Relaxed point defects in TaLiCu2O4 (C2/c)

Each is one defect in a periodic cell, named by the atoms that it adds and removes. Nearby atoms may have rearranged, and its site needn't be the most stable one. Unless it was free, the lattice is the bulk crystal's, which may come from another functional.

O in place of one Cu atom (Cu19Li10O41Ta10, charge -3), loosely relaxed in r2SCAN:
80
Lattice="-7.647 -3.08 4.9558 2.9039 -3.08 10.0118 -6.0659 9.24 -0.0334" pbc="T T T"
Cu -3.47 2.46 1.116
Li -6.646 6.904 1.165
Cu -3.47 5.385 1.301
O -1.722 2.333 1.506
O -1.541 -0.666 1.825
O -6.073 6.673 3.004
O -5.986 3.747 3.096
O -5.897 0.873 3.299
Cu -4.227 3.915 3.648
Li -7.461 5.511 3.575
Cu -10.105 7.067 3.567
Ta -0.691 -0.901 3.741
Cu -4.124 0.624 3.689
Ta -7.199 2.155 3.72
Li -1.229 2.308 3.667
Cu -4.301 6.483 3.674
O -8.54 0.896 4.093
O -8.36 7.145 4.126
O -2.465 3.826 4.153
O -2.38 0.676 4.285
O -8.514 3.808 4.26
O -6.811 2.473 5.642
O -12.821 5.62 5.564
O -6.763 -0.73 5.683
O -0.756 -0.646 5.772
O -6.796 5.361 5.867
Li -2.007 -2.202 6.099
Cu -5.019 -0.578 6.144
Li -8.084 0.791 6.14
Ta -8.02 -2.075 6.17
Ta -1.968 0.967 6.173
Ta -8.168 4.131 6.209
Cu -5.086 2.355 6.303
Li -2.015 3.845 6.252
Cu -5.008 5.5 6.262
O -3.3 2.25 6.647
O -9.491 5.321 6.712
O -3.299 -0.636 6.786
O -9.334 2.432 6.751
O -3.232 5.531 6.836
Cu -4.972 -3.632 7.889
O -7.685 -2.169 8.029
O -1.518 0.704 8.132
O -7.596 3.763 8.124
O -1.412 -2.171 8.241
O -7.536 0.885 8.218
Cu 0.39 -2.161 8.524
Cu 0.263 0.715 8.637
Cu -5.762 0.816 8.596
Cu -5.798 3.774 8.627
Ta -2.809 -0.97 8.675
Ta -8.883 2.107 8.676
Li -2.713 2.344 8.679
Ta -2.69 5.247 8.805
Li -8.457 5.492 8.808
O -4.049 3.96 9.139
O -6.407 -3.884 9.177
O 2.075 -2.361 9.237
O -3.942 -2.313 9.17
O -4.059 0.64 9.272
O -10.156 3.619 9.329
O -2.332 -0.66 10.634
O -8.385 2.352 10.597
O -2.277 2.245 10.675
O -2.163 -3.994 10.794
O -8.333 -0.786 10.763
Li -3.644 -2.306 11.146
Ta -3.532 0.956 11.188
Cu -6.676 2.257 11.211
Ta -9.612 4.02 11.196
Cu -6.583 -3.826 11.289
Cu -6.604 -0.667 11.313
Cu -0.419 -3.883 11.37
O -4.917 2.167 11.545
O -4.769 -3.892 11.718
O -4.824 -0.67 11.805
O -9.01 3.711 13.085
O -9.103 0.829 13.222
Cu -7.323 0.712 13.578
Li -4.339 -3.804 13.7

O in place of one Cu atom (Cu19Li10O41Ta10, charge -2, atomic moments summing to 1 μB), loosely relaxed in r2SCAN:
80
Lattice="-7.647 -3.08 4.9558 2.9039 -3.08 10.0118 -6.0659 9.24 -0.0334" pbc="T T T"
Cu -3.458 2.434 1.123
Li -6.626 6.922 1.144
Cu -3.438 5.364 1.238
O -1.71 2.302 1.534
O -1.564 -0.665 1.833
O -6.057 6.7 2.995
O -5.98 3.757 3.098
O -5.899 0.879 3.306
Cu -4.225 3.86 3.646
Li -7.449 5.498 3.58
Cu -10.126 7.062 3.561
Ta -0.744 -0.913 3.743
Cu -4.125 0.634 3.69
Ta -7.203 2.156 3.722
Li -1.211 2.295 3.66
Cu -4.317 6.477 3.67
O -8.544 0.893 4.091
O -2.471 3.859 4.125
O -8.374 7.146 4.115
O -2.375 0.674 4.275
O -8.522 3.812 4.254
O -6.821 2.475 5.64
O -12.825 5.592 5.572
O -6.753 -0.745 5.7
O -0.744 -0.627 5.754
O -6.815 5.36 5.865
Li -2.005 -2.198 6.107
Cu -5.005 -0.563 6.136
Li -8.082 0.776 6.142
Ta -8.004 -2.092 6.179
Ta -1.983 0.988 6.169
Li -2.021 3.86 6.247
Ta -8.19 4.125 6.199
Cu -5.096 2.366 6.298
Cu -5.036 5.461 6.301
O -3.307 2.269 6.634
O -9.513 5.313 6.719
O -3.282 -0.627 6.779
O -9.334 2.427 6.759
O -3.252 5.541 6.835
Cu -4.978 -3.652 7.948
O -7.641 -2.229 8.047
O -1.511 0.715 8.117
O -7.602 3.762 8.119
O -1.4 -2.155 8.242
O -7.526 0.856 8.214
Cu 0.387 -2.174 8.57
Cu -5.749 0.819 8.586
Cu -5.802 3.77 8.625
Ta -2.803 -0.957 8.675
Cu 0.253 0.741 8.661
Ta -8.835 2.106 8.682
Li -2.718 2.35 8.679
Ta -2.692 5.246 8.802
Li -8.432 5.494 8.81
O -3.953 -2.304 9.139
O -4.052 3.961 9.131
O -6.373 -3.985 9.265
O 2.077 -2.356 9.252
O -4.046 0.653 9.263
O -10.172 3.614 9.317
O -2.322 -0.66 10.625
O -8.387 2.364 10.601
O -2.264 2.236 10.688
O -2.182 -3.993 10.789
O -8.334 -0.78 10.76
Li -3.63 -2.297 11.143
Ta -3.539 0.958 11.181
Cu -6.67 2.281 11.213
Ta -9.634 4.026 11.189
Cu -6.582 -3.757 11.261
Cu -6.602 -0.639 11.305
Cu -0.437 -3.877 11.36
O -4.908 2.183 11.548
O -4.779 -3.869 11.711
O -4.819 -0.66 11.802
O -9.028 3.715 13.075
O -9.109 0.831 13.215
Cu -7.331 0.716 13.574
Li -4.333 -3.803 13.71

O in place of one Ta atom (Cu20Li10O41Ta9, charge -3), loosely relaxed in r2SCAN:
80
Lattice="-7.647 -3.08 4.9558 2.9039 -3.08 10.0118 -6.0659 9.24 -0.0334" pbc="T T T"
Cu -3.242 2.267 1.008
Li -6.452 6.999 1.204
O -1.535 2.451 1.724
O -1.79 -0.843 1.872
O -5.963 3.707 3.16
O -5.949 6.93 3.247
O -5.997 0.798 3.279
Ta -1.136 -0.902 3.617
Cu -10.229 6.875 3.649
Cu -4.242 0.629 3.707
Ta -7.274 2.105 3.688
Li -7.282 5.482 3.71
Cu -4.193 6.841 3.716
Cu -4.239 3.807 3.814
O -2.458 3.905 4.157
O -8.504 6.956 4.229
O -2.515 0.637 4.312
O -8.526 3.76 4.284
O -6.792 2.406 5.611
O -12.709 5.355 5.551
O -6.948 -0.633 5.708
O -0.857 -0.743 5.782
O -6.671 5.282 5.778
Cu -10.986 2.41 6.14
Cu -4.883 5.361 6.143
Li -2.036 -2.283 6.159
O -8.066 -1.497 6.196
Li -8.049 0.895 6.212
Ta -1.978 0.917 6.191
Cu -5.056 2.353 6.241
Ta -8.021 4.066 6.202
Cu -11.056 5.412 6.244
Cu 0.926 -0.781 6.293
Cu -5.248 -0.783 6.444
O -3.3 2.201 6.645
O -9.295 5.353 6.693
O -3.121 5.412 6.682
O -9.258 2.432 6.776
O -3.413 -0.656 6.871
O -7.517 3.738 8.107
O -1.568 0.663 8.153
O -1.504 -2.249 8.294
O -7.483 0.863 8.294
O -7.562 -2.524 8.55
Cu 0.277 -2.316 8.615
Li -8.636 -0.879 8.569
Ta -2.791 -0.961 8.726
Cu -5.73 0.686 8.706
Ta -8.81 2.115 8.725
Li -2.713 2.406 8.679
Cu -5.764 3.757 8.698
Li -8.81 5.391 8.744
Cu 0.168 0.689 8.762
O 2.021 -2.531 8.897
Cu -5.828 -2.315 8.88
Ta -2.794 5.28 8.853
O -4.052 -2.257 9.232
O -10.074 3.739 9.234
O -4.018 3.852 9.192
O -4.012 0.652 9.362
O -2.193 -0.662 10.646
O -8.289 2.455 10.588
O -2.317 -3.93 10.775
O -8.34 -0.85 10.779
O -2.191 2.239 10.79
Cu -0.559 -3.875 11.227
Li -3.542 -2.372 11.231
Cu -6.557 -0.742 11.182
Ta -3.469 0.961 11.247
Ta -9.7 4.006 11.216
Li -9.597 0.744 11.277
Cu -6.574 2.406 11.262
O -4.92 -3.917 11.612
O -4.809 2.196 11.665
O -4.797 -0.669 11.78
O -9.091 3.757 13.083
O -9.127 0.842 13.16
Cu -7.382 0.791 13.675
Li -4.575 -3.96 13.841
O -5.723 -2.196 14.105

O in place of one Ta atom (Cu20Li10O41Ta9, charge -5), loosely relaxed in r2SCAN:
80
Lattice="-7.647 -3.08 4.9558 2.9039 -3.08 10.0118 -6.0659 9.24 -0.0334" pbc="T T T"
Cu -3.513 5.505 1.173
Li -6.495 6.905 1.25
Cu -3.478 2.802 1.484
O -1.87 -0.86 1.894
O -5.857 0.794 2.881
O -5.987 3.613 3.227
O -6.032 6.91 3.275
Cu -4.155 0.793 3.549
Ta -1.158 -0.88 3.614
Cu -10.24 6.877 3.613
Cu -4.266 6.704 3.654
Li -7.376 5.48 3.776
Cu -4.296 3.747 3.93
Ta -7.034 1.846 3.987
O -2.487 0.719 4.335
O -8.483 3.697 4.328
O -8.555 7.025 4.254
O -2.598 3.854 4.546
O -7.878 -2.196 5.025
O -6.494 0.276 5.236
O -0.838 -0.694 5.743
O -6.607 2.736 5.705
O -12.645 5.013 5.692
Li -8.212 -0.256 5.815
O -6.751 5.449 5.825
Cu 0.957 -0.834 6.144
Cu -4.957 -0.139 6.084
Li -2.031 -2.264 6.175
Ta -1.988 0.951 6.234
Ta -8.041 4.088 6.219
Cu -10.975 5.2 6.276
Cu -4.972 5.424 6.272
Cu -4.938 2.527 6.399
O -9.418 2.626 6.657
O -3.207 2.27 6.844
O -3.207 5.405 6.833
O -9.251 5.475 6.763
O -3.339 -0.586 6.896
O -9.499 0.086 7.155
O -7.606 3.604 8.089
O -1.536 0.669 8.197
O -7.59 -2.487 8.348
O -1.509 -2.243 8.354
O -7.471 0.759 8.403
Ta -9.044 1.761 8.407
Cu 0.281 -2.274 8.511
Li -8.65 -0.93 8.605
O 2.076 -2.151 8.698
Cu 0.197 0.859 8.736
Cu -5.872 3.815 8.715
Li -8.797 5.344 8.694
Ta -2.773 -0.93 8.788
Li -2.7 2.408 8.81
Cu -5.879 -2.333 8.87
Cu -5.76 0.765 8.856
O -10.151 3.507 9.119
O -4.1 -2.188 9.213
O -4.142 4.13 9.23
O -4.031 0.657 9.397
O -8.398 2.294 10.456
O -2.335 -4.068 10.652
O -2.218 -0.617 10.654
O -8.276 -0.895 10.861
O -2.382 2.163 10.896
Ta -9.668 3.793 11.033
Cu -6.68 2.274 11.111
Cu -0.609 -4.026 11.192
Li -3.704 -2.477 11.168
O -4.899 -4.077 11.319
Cu -6.524 -0.807 11.342
Li -9.597 0.797 11.339
Ta -3.666 0.84 11.367
O -4.958 2.159 11.729
O -4.782 -0.776 11.916
O -9.075 3.709 13.011
O -9.126 0.916 13.297
Li -3.916 -3.964 13.743
Cu -7.363 0.725 13.79
Ta -10.374 2.291 13.95
O -5.716 -2.219 14.115

O in place of one Ta atom (Cu20Li10O41Ta9, charge -2, atomic moments summing to 1 μB), loosely relaxed in r2SCAN:
80
Lattice="-7.647 -3.08 4.9558 2.9039 -3.08 10.0118 -6.0659 9.24 -0.0334" pbc="T T T"
Cu -3.226 2.247 0.966
Li -6.45 6.992 1.204
O -1.519 2.412 1.69
O -1.787 -0.835 1.865
O -5.963 3.705 3.156
O -5.999 0.796 3.3
O -5.944 6.94 3.253
Ta -1.13 -0.9 3.613
Cu -10.228 6.88 3.634
Cu -4.243 0.628 3.719
Ta -7.278 2.111 3.688
Li -7.28 5.476 3.705
Cu -4.188 6.837 3.712
Cu -4.241 3.82 3.809
O -2.458 3.907 4.145
O -8.507 6.968 4.214
O -2.51 0.638 4.307
O -8.528 3.759 4.281
O -6.793 2.406 5.611
O -12.712 5.359 5.558
O -6.958 -0.669 5.743
O -0.847 -0.736 5.767
O -6.675 5.283 5.781
Cu -10.988 2.418 6.146
Li -2.046 -2.279 6.154
O -8.058 -1.523 6.204
Li -8.045 0.907 6.213
Ta -1.984 0.925 6.189
Cu -5.058 2.361 6.24
Ta -8.026 4.067 6.201
Cu -11.059 5.403 6.246
Cu -4.892 5.364 6.155
Cu 0.93 -0.765 6.276
Li -1.959 3.831 6.321
Cu -5.251 -0.813 6.471
O -3.304 2.205 6.641
O -9.298 5.356 6.689
O -3.134 5.424 6.701
O -9.26 2.431 6.778
O -3.412 -0.662 6.866
O -1.561 0.658 8.146
O -7.521 3.738 8.109
O -1.499 -2.249 8.287
O -7.486 0.852 8.284
O -7.556 -2.502 8.514
Cu 0.283 -2.338 8.589
Li -8.628 -0.861 8.599
Ta -2.79 -0.962 8.724
Cu -5.733 0.711 8.709
Ta -8.806 2.118 8.727
Li -2.716 2.403 8.684
Cu -5.771 3.766 8.702
Li -8.81 5.388 8.742
Cu 0.173 0.715 8.754
O 2.016 -2.504 8.93
Cu -5.831 -2.348 8.899
Ta -2.796 5.285 8.863
O -4.052 -2.258 9.232
O -10.073 3.735 9.24
O -4.027 3.862 9.193
O -4.011 0.65 9.356
O -2.179 -0.665 10.636
O -8.294 2.45 10.595
O -2.315 -3.928 10.784
O -8.336 -0.852 10.779
O -2.19 2.235 10.792
Li -3.536 -2.369 11.237
Cu -6.554 -0.746 11.183
Ta -3.472 0.961 11.245
Ta -9.697 4.001 11.217
Cu -0.565 -3.902 11.253
Cu -6.574 2.399 11.259
O -4.922 -3.919 11.606
O -4.809 2.2 11.661
O -4.794 -0.674 11.777
O -9.096 3.765 13.09
O -9.131 0.853 13.172
Cu -7.388 0.799 13.685
Li -4.578 -3.94 13.813
O -5.717 -2.207 14.116

Li in place of one O atom (Cu20Li11O39Ta10, charge +3), loosely relaxed in r2SCAN:
80
Lattice="-7.647 -3.08 4.9558 2.9039 -3.08 10.0118 -6.0659 9.24 -0.0334" pbc="T T T"
Ta -0.638 0.983 0.92
Cu -3.461 2.442 1.175
Li -6.453 6.982 1.226
O -1.729 2.279 1.749
O -1.583 -0.515 1.927
O -6.056 3.774 3.134
O -5.953 0.878 3.299
O -6.057 7.094 3.344
Ta -7.336 2.123 3.677
Li -1.469 2.422 3.718
Li -7.291 5.315 3.732
Cu -10.42 6.845 3.675
Ta -1.469 -1.105 3.84
Cu -4.189 0.731 3.754
Cu -4.334 3.878 3.768
Cu -4.311 6.842 3.767
O -2.571 3.969 4.187
O -8.689 6.772 4.232
O -2.41 0.665 4.281
O -8.558 3.726 4.257
O -13.018 5.567 5.529
O -6.846 2.398 5.609
O -0.825 -0.723 5.654
O -6.844 -0.929 5.788
Cu -11.213 5.334 5.838
O -6.822 5.322 5.82
Cu -5.083 -0.734 6.2
Cu -5.097 2.33 6.207
Cu -11.078 2.364 6.158
Li -2.107 3.821 6.16
Ta -8.083 3.978 6.179
Cu -5.041 5.451 6.171
Cu 0.863 -1.097 6.338
Li -8.035 0.742 6.251
Ta -1.964 0.988 6.271
Li -2.067 -2.384 6.351
O -9.496 5.221 6.506
O -3.329 2.221 6.611
O -3.339 -0.629 6.789
O -9.342 2.39 6.776
O -3.28 5.507 6.751
Cu -4.354 -3.536 8.144
O -7.582 3.711 8.106
O -1.557 0.67 8.157
O -1.63 -2.194 8.329
O -7.603 0.782 8.276
Cu 0.161 -2.121 8.621
Cu -5.805 3.62 8.62
Ta -2.747 5.164 8.637
Ta -2.985 -0.894 8.712
Cu -5.839 0.86 8.734
Ta -8.859 2.105 8.691
Li -2.826 2.326 8.712
Cu 0.183 0.684 8.774
Li -7.907 5.338 9.027
O 1.919 -2.306 9.102
O -4.093 3.954 9.085
O -10.165 3.776 9.228
O -4.318 -2.072 9.292
O -4.083 0.765 9.307
O -2.326 -0.58 10.619
O -8.404 2.474 10.596
O -8.375 -0.787 10.724
Li -5.356 -2.194 10.761
O -2.296 2.342 10.795
O -2.219 -3.953 10.908
Ta -9.721 4.052 11.138
Ta -3.572 1.046 11.236
Cu -6.649 2.392 11.186
Cu -6.727 -0.244 11.306
Li -2.889 -2.245 11.405
Cu -0.497 -3.764 11.515
O -4.964 -3.884 11.574
O -4.888 2.329 11.66
O -4.929 -0.591 11.786
O -9.251 3.779 13.077
O -9.148 0.778 13.154
Li -4.277 -3.778 13.645
Cu -7.405 0.747 13.679
O -5.683 -2.286 14.103

Li in place of one O atom (Cu20Li11O39Ta10, charge -1), loosely relaxed in r2SCAN:
80
Lattice="-7.647 -3.08 4.9558 2.9039 -3.08 10.0118 -6.0659 9.24 -0.0334" pbc="T T T"
Li -6.506 6.951 1.19
O -1.69 2.231 1.524
O -1.611 -0.631 1.854
O -5.925 3.734 3.112
Li -2.552 2.117 3.212
O -5.944 0.803 3.318
O -5.854 7.144 3.279
Cu -4.084 6.611 3.528
Cu -4.136 4.305 3.643
Ta -7.176 2.168 3.685
Li -7.339 5.386 3.682
Ta -1.136 -0.944 3.78
Cu -10.267 6.89 3.779
Cu -4.275 0.361 3.865
O -8.516 0.883 4.092
O -8.482 6.977 4.167
O -8.479 3.749 4.286
O -2.497 0.626 4.357
O -6.718 2.433 5.611
O -12.845 5.512 5.589
O -0.668 -0.629 5.686
O -6.751 -0.761 5.763
O -6.686 5.347 5.755
Li -8.12 0.757 6.028
Cu -4.869 5.451 5.971
Cu -11.069 5.367 6.103
Li -1.964 -2.326 6.247
Ta -7.945 -2.126 6.207
Ta -7.925 4.028 6.225
Ta -1.962 0.983 6.273
Cu -11.037 2.321 6.34
Cu -5.052 -0.527 6.417
Cu -5.093 2.188 6.509
O -9.318 5.261 6.575
O -9.166 2.282 6.698
O -3.248 2.278 6.681
O -3.229 -0.631 6.813
O -3.206 5.545 6.791
O -7.653 3.738 8.146
O -7.605 -2.271 8.167
O -1.466 0.682 8.167
O -1.455 -2.209 8.289
Ta -9.288 2.32 8.646
Cu 0.313 -2.224 8.731
Cu -5.839 -1.95 8.742
Ta -2.791 -0.927 8.742
Cu 0.284 0.719 8.722
Cu -5.863 0.822 8.69
Cu -5.871 3.431 8.717
Ta -2.82 5.206 8.686
Li -8.754 5.461 8.74
Li -2.692 2.334 8.767
Li -7.989 -0.46 9.035
O -9.625 0.533 9.038
O -4.113 3.932 9.119
O -4.066 -2.216 9.175
O 2.057 -2.403 9.332
O -3.904 0.716 9.297
O -10.035 4.076 9.348
O -8.465 2.458 10.544
O -2.28 -0.673 10.658
O -2.238 2.311 10.795
O -2.196 -3.784 10.887
O -8.252 -0.851 10.893
Cu -0.478 -0.712 10.899
Cu -6.62 2.155 10.873
Cu -6.448 -0.625 11.083
Li -3.543 -2.286 11.234
Li -9.45 0.77 11.201
Ta -3.522 1 11.207
Cu -6.593 -3.794 11.314
Ta -9.517 4.113 11.251
Cu -0.466 -3.666 11.362
O -4.889 2.236 11.611
O -4.824 -3.905 11.73
O -4.74 -0.662 11.773
O -9.095 3.743 13.167
O -9.105 0.866 13.285
Li -4.406 -3.789 13.708
Cu -7.346 0.744 13.765

Li in place of one O atom (Cu20Li11O39Ta10, charge -3), loosely relaxed in r2SCAN:
80
Lattice="-7.647 -3.08 4.9558 2.9039 -3.08 10.0118 -6.0659 9.24 -0.0334" pbc="T T T"
Li -6.379 6.889 1.273
Cu -3.485 5.315 1.358
O -1.711 2.241 1.523
O -1.637 -0.622 1.856
O -6.046 3.774 3.089
Li -2.537 2.179 3.238
O -5.914 0.78 3.35
O -5.852 7.178 3.272
Cu -4.092 6.688 3.541
Cu -4.276 4.386 3.571
Ta -7.135 2.172 3.716
Li -7.29 5.397 3.681
Ta -1.159 -0.935 3.776
Cu -10.272 6.875 3.769
Cu -4.254 0.421 3.956
O -8.478 0.875 4.141
O -8.501 6.995 4.195
O -8.53 3.732 4.292
O -2.453 0.652 4.354
O -6.703 2.496 5.622
O -12.878 5.481 5.571
O -6.744 -0.85 5.704
O -0.642 -0.686 5.666
O -6.713 5.352 5.75
Cu -4.888 5.473 5.958
Li -8.08 0.759 6.062
Cu -11.096 5.352 6.083
Ta -7.977 -2.135 6.188
Ta -7.951 4.019 6.2
Li -1.989 -2.304 6.253
Ta -1.923 0.971 6.302
Cu 1.065 -0.791 6.356
Cu -5.117 -0.384 6.587
O -3.147 2.326 6.638
O -9.35 5.263 6.583
Cu -5.077 2.059 6.654
O -9.234 2.275 6.698
O -3.175 -0.643 6.804
O -3.219 5.561 6.776
O -7.594 -2.274 8.142
O -7.702 3.707 8.127
O -1.402 0.655 8.19
O -1.468 -2.244 8.278
Cu 0.293 -2.239 8.714
Cu -5.82 -1.941 8.692
Cu -5.831 0.825 8.677
Ta -9.33 2.313 8.651
Cu -5.907 3.416 8.667
Ta -2.866 5.188 8.664
Li -8.824 5.473 8.677
Ta -2.775 -0.911 8.751
Li -2.586 2.284 8.824
Li -7.939 -0.52 9.082
O -9.473 0.523 9.075
O -4.168 3.941 9.078
O -4.067 -2.21 9.17
O -3.82 0.752 9.187
O 2.031 -2.42 9.31
O -10.069 4.079 9.347
O -8.462 2.511 10.53
O -2.323 -0.666 10.664
Cu -6.327 -0.308 10.793
Cu -6.529 2.037 10.755
O -2.351 2.213 10.8
O -2.204 -3.763 10.863
Cu -0.525 -0.658 10.942
O -8.103 -1.008 10.951
Ta -3.856 0.983 11.146
Li -3.539 -2.273 11.245
Li -9.313 0.714 11.193
Cu -0.475 -3.661 11.338
Ta -9.485 4.11 11.253
O -4.815 -3.92 11.735
O -4.738 -0.764 11.829
O -4.839 2.461 11.785
O -9.102 3.732 13.167
O -9.13 0.858 13.286
Li -4.365 -3.791 13.722
Cu -7.318 -2.392 13.729
Cu -7.38 0.756 13.775

Li in place of one O atom (Cu20Li11O39Ta10, charge -2, atomic moments summing to 0.7 μB), loosely relaxed in r2SCAN:
80
Lattice="-7.647 -3.08 4.9558 2.9039 -3.08 10.0118 -6.0659 9.24 -0.0334" pbc="T T T"
Li -6.507 6.935 1.189
O -1.691 2.231 1.543
O -1.624 -0.648 1.841
O -5.917 3.738 3.125
Li -2.569 2.148 3.224
O -5.94 0.791 3.333
O -5.862 7.119 3.254
Cu -4.078 6.645 3.509
Cu -4.145 4.343 3.626
Ta -7.173 2.167 3.695
Li -7.357 5.395 3.674
Ta -1.111 -0.934 3.775
Cu -10.264 6.888 3.755
Cu -4.265 0.383 3.888
O -8.511 0.875 4.106
O -8.485 6.998 4.147
O -2.476 0.64 4.348
O -8.496 3.75 4.273
O -6.712 2.46 5.605
O -12.85 5.507 5.579
O -0.66 -0.639 5.681
O -6.692 5.362 5.737
O -6.75 -0.786 5.788
Li -8.114 0.742 6.039
Cu -4.882 5.476 5.976
Cu -11.068 5.354 6.064
Li -1.973 -2.321 6.235
Ta -7.96 -2.145 6.215
Ta -7.917 4.028 6.215
Ta -1.957 0.993 6.284
Cu -11.033 2.312 6.33
Cu -5.065 -0.509 6.469
O -9.325 5.267 6.546
Cu -5.136 2.091 6.656
O -9.162 2.275 6.691
O -3.241 2.287 6.656
O -3.226 -0.64 6.809
O -3.214 5.552 6.782
O -7.593 -2.321 8.147
O -7.682 3.764 8.135
O -1.461 0.677 8.179
O -1.445 -2.208 8.275
Ta -9.28 2.328 8.641
Cu 0.319 -2.206 8.717
Ta -2.803 -0.941 8.737
Cu 0.286 0.708 8.739
Cu -5.889 0.792 8.707
Cu -5.876 3.314 8.713
Ta -2.84 5.204 8.681
Li -8.759 5.464 8.721
Cu -5.822 -1.756 8.777
Li -2.705 2.327 8.767
O -9.572 0.539 9.046
Li -8.013 -0.526 9.058
O -4.129 3.956 9.14
O -4.034 -2.262 9.169
O 2.057 -2.392 9.324
O -3.886 0.707 9.304
O -10.045 4.073 9.35
O -8.457 2.47 10.547
O -2.275 -0.688 10.661
O -2.24 2.293 10.801
O -2.204 -3.782 10.883
O -8.237 -0.863 10.949
Cu -0.476 -0.719 10.906
Cu -6.393 -0.512 10.903
Cu -6.617 2.162 10.89
Li -3.547 -2.283 11.234
Li -9.436 0.759 11.196
Ta -3.532 0.978 11.211
Cu -6.592 -3.802 11.318
Ta -9.519 4.115 11.252
Cu -0.474 -3.684 11.354
O -4.883 2.236 11.623
O -4.824 -3.901 11.735
O -4.729 -0.664 11.793
O -9.099 3.751 13.166
O -9.12 0.868 13.279
Li -4.387 -3.791 13.722
Cu -7.36 0.761 13.758

Li in place of one O atom (Cu20Li11O39Ta10, charge -4, atomic moments summing to 0.7 μB), loosely relaxed in r2SCAN:
80
Lattice="-7.647 -3.08 4.9558 2.9039 -3.08 10.0118 -6.0659 9.24 -0.0334" pbc="T T T"
Li -6.389 6.887 1.275
Cu -3.466 5.316 1.379
O -1.779 2.215 1.525
O -1.635 -0.664 1.827
O -6.02 3.76 3.108
Li -2.58 2.247 3.261
O -5.856 7.14 3.258
O -5.906 0.784 3.389
Cu -4.271 4.421 3.585
Ta -7.135 2.174 3.733
Li -7.3 5.418 3.699
Ta -1.131 -0.92 3.753
Cu -10.276 6.889 3.787
Cu -4.232 0.433 3.983
O -8.499 0.888 4.14
O -8.5 7.027 4.176
O -2.412 0.678 4.323
O -8.533 3.729 4.306
O -0.603 -0.69 5.637
O -6.702 2.5 5.646
O -12.895 5.494 5.555
O -6.8 -0.836 5.698
O -6.732 5.367 5.753
Cu -4.911 5.488 5.966
Li -8.142 0.728 6.058
Cu -11.113 5.374 6.059
Li -1.967 -2.287 6.245
Ta -8.016 -2.136 6.18
Ta -7.965 4.029 6.22
Ta -1.888 0.945 6.304
Cu 1.072 -0.807 6.383
Cu -5.136 -0.381 6.636
Cu -5.035 2.108 6.6
O -3.12 2.312 6.609
O -9.374 5.265 6.557
O -3.123 -0.661 6.676
O -9.224 2.272 6.715
O -3.246 5.58 6.785
O -7.565 -2.327 8.092
O -7.721 3.741 8.14
O -1.428 0.616 8.184
O -1.561 -2.194 8.259
Cu -11.735 3.662 8.522
Cu -5.704 -1.681 8.619
Cu 0.209 -2.194 8.718
Ta -3.01 -0.927 8.668
Cu -5.804 0.803 8.66
Ta -9.296 2.299 8.679
Cu -5.904 3.317 8.667
Ta -2.887 5.189 8.663
Li -8.786 5.48 8.731
Cu 0.302 0.649 8.779
Li -2.525 2.287 8.853
Li -7.899 -0.62 9.055
O -9.35 0.505 9.074
O -4.166 3.939 9.084
O -3.782 0.848 9.196
O -4.032 -2.387 9.276
O 1.971 -2.434 9.296
O -10.071 4.053 9.364
O -2.392 -0.667 10.596
O -8.471 2.509 10.568
Cu -6.495 2.018 10.695
Cu -6.292 -0.324 10.771
O -2.325 2.239 10.829
O -2.201 -3.789 10.899
Cu -0.6 -0.706 10.922
O -8.061 -1.029 10.96
Li -3.516 -2.267 11.226
Li -9.214 0.679 11.191
Ta -3.84 0.99 11.155
Cu -0.467 -3.687 11.32
Ta -9.502 4.105 11.276
O -4.814 -3.915 11.773
O -4.817 2.448 11.829
O -4.74 -0.748 11.857
O -9.11 3.739 13.186
O -9.13 0.869 13.273
Li -4.378 -3.792 13.733
Cu -7.384 0.774 13.787

Li in place of one Ta atom (Cu20Li11O40Ta9, charge -4), loosely relaxed in r2SCAN:
80
Lattice="-7.647 -3.08 4.9558 2.9039 -3.08 10.0118 -6.0659 9.24 -0.0334" pbc="T T T"
Cu -3.431 2.376 1.233
Li -6.446 6.958 1.207
O -1.75 -0.827 1.824
O -1.765 2.356 1.757
O -5.996 3.749 3.138
O -5.958 0.852 3.196
O -5.946 6.96 3.251
Li -1.206 2.217 3.527
Ta -1.134 -0.87 3.596
Cu -4.201 0.724 3.666
Ta -7.242 2.1 3.726
Cu -4.246 3.79 3.738
Li -7.274 5.488 3.713
Cu -10.236 6.9 3.702
Cu -4.196 6.873 3.727
O -8.58 0.871 4.092
O -2.505 3.93 4.25
O -8.488 6.997 4.205
O -2.489 0.641 4.338
O -8.535 3.768 4.289
O -6.773 2.458 5.617
O -12.739 5.352 5.595
O -6.701 -0.719 5.7
O -0.766 -0.694 5.72
O -6.701 5.318 5.784
Cu -11.021 2.285 6.141
Li -1.97 -2.265 6.154
Li -8.04 -2.042 6.215
Li -8.052 0.454 6.21
Ta -1.945 0.925 6.219
Ta -8.035 4.064 6.202
Cu -4.93 5.437 6.199
Cu 0.986 -0.763 6.277
Cu -5.047 -0.704 6.26
Cu -5.055 2.255 6.262
Li -1.988 3.853 6.317
Cu -11.062 5.485 6.257
O -3.284 2.189 6.674
O -9.291 5.378 6.683
O -3.266 -0.676 6.841
O -9.302 2.473 6.779
O -3.176 5.477 6.758
O -7.54 3.739 8.112
O -1.528 0.661 8.182
O -7.603 -2.445 8.292
O -1.449 -2.243 8.332
O -7.527 0.849 8.308
Cu -5.746 0.623 8.592
Cu -5.855 -2.28 8.722
Cu 0.336 -2.288 8.729
Ta -2.77 -0.973 8.727
Ta -8.857 2.088 8.684
Li -2.724 2.403 8.689
Cu -5.789 3.793 8.703
Li -8.814 5.383 8.726
Cu 0.192 0.653 8.86
Ta -2.794 5.301 8.875
O 2.084 -2.445 9.156
O -4.079 -2.251 9.171
O -10.085 3.753 9.246
O -4.035 3.884 9.18
O -4.038 0.649 9.313
O -8.328 2.456 10.573
O -2.311 -0.676 10.659
O -2.301 -3.91 10.762
O -8.333 -0.827 10.787
O -2.24 2.217 10.777
Cu -0.534 -3.835 11.191
Li -3.572 -2.344 11.222
Cu -6.567 -0.707 11.187
Ta -3.549 0.953 11.222
Cu -6.613 2.416 11.238
Ta -9.663 4.016 11.213
O -4.88 -3.909 11.62
O -4.852 2.232 11.647
O -4.832 -0.65 11.806
O -9.075 3.744 13.08
O -9.136 0.864 13.186
Cu -7.383 0.796 13.675
Li -4.336 -3.939 13.947
